Relaxed structures: GaAs0.5Sb0.5/In0.5Ga0.5As on InP(001)

Each layer is strained to the substrate's lattice, and an alloy is one quasirandom cell.

A superlattice of the two layers (As38Ga36In12Sb10), relaxed in r2SCAN:
96
Lattice="8.3226 0 0 0 8.3226 0 0 0 35.1625" pbc="T T T"
Ga 8.224 4.149 0.742
Ga 8.295 0.007 0.797
Ga 4.266 4.182 0.811
Ga 4.183 8.305 0.839
As 6.258 0.008 2.219
As 6.269 4.149 2.236
Sb 2.06 4.174 2.24
As 2.059 8.319 2.187
Ga 6.252 2.069 3.627
Ga 6.315 6.248 3.575
Ga 2.074 1.97 3.691
Ga 1.984 6.365 3.671
As 4.187 2.032 5.046
As 8.3 2.046 5.047
Sb 4.18 6.269 5.111
As 8.282 6.282 5.063
Ga 8.319 4.158 6.382
Ga 8.232 0.011 6.487
Ga 4.158 4.025 6.49
Ga 4.268 0.116 6.599
Sb 2.053 0.038 8.029
As 6.287 0.049 8.004
Sb 2.043 4.117 8.022
Sb 6.273 4.129 8.014
Ga 6.247 6.366 9.425
Ga 6.348 1.973 9.542
Ga 2.083 6.24 9.545
Ga 1.959 2.074 9.664
Sb 4.192 2.039 11.065
As 8.275 2.035 11.079
Sb 4.204 6.289 11.068
Sb 8.287 6.271 11.067
Ga 8.209 4.047 12.49
Ga 8.317 0.099 12.613
Ga 4.294 4.158 12.571
Ga 4.159 0.01 12.719
As 6.276 0.033 14.045
Sb 2.071 4.126 13.967
As 6.272 4.121 14.013
As 2.042 0.05 14.06
Ga 6.339 6.23 15.347
Ga 1.97 6.313 15.41
Ga 6.239 2.085 15.473
Ga 2.096 2.028 15.56
As 8.3 6.18 16.827
Sb 4.171 6.26 16.841
As 4.199 2.059 16.931
As 8.296 2.146 16.864
Ga 4.175 4.098 18.334
Ga 8.304 4.171 18.275
Ga 4.207 0.058 18.388
In 8.285 8.314 18.371
As 2.066 4.146 19.64
As 6.249 4.225 19.719
As 2.188 0.022 19.773
As 6.139 8.252 19.892
Ga 6.198 6.189 21.248
In 2.107 2.127 21.313
In 6.224 2.13 21.327
In 2.119 6.202 21.27
As 8.208 6.234 22.671
As 0.008 2.078 22.85
As 4.272 6.13 22.797
As 4.162 2.196 22.937
Ga 4.204 4.205 24.342
In 8.287 4.211 24.338
In 4.199 8.284 24.333
In 8.276 8.264 24.34
As 2.189 4.271 25.751
As 6.138 4.168 25.87
As 2.08 8.209 25.867
As 6.235 0.002 25.985
In 2.117 2.117 27.273
Ga 6.201 2.121 27.301
Ga 2.123 6.199 27.266
Ga 6.208 6.21 27.286
As 0.006 6.131 28.585
As 8.22 2.199 28.696
As 4.162 6.234 28.702
As 4.261 2.083 28.816
Ga 4.192 4.2 30.138
Ga 8.282 4.206 30.116
Ga 4.193 8.279 30.127
In 8.302 8.29 30.088
As 2.074 4.172 31.44
As 2.177 8.318 31.519
As 6.239 4.278 31.563
As 6.157 8.203 31.599
In 6.209 2.078 33.024
In 2.111 2.108 33.055
In 2.092 6.22 33.079
Ga 6.227 6.244 33.082
As 8.304 2.065 34.581
As 4.263 6.238 34.585
As 8.219 6.251 34.552
As 4.178 2.084 34.667
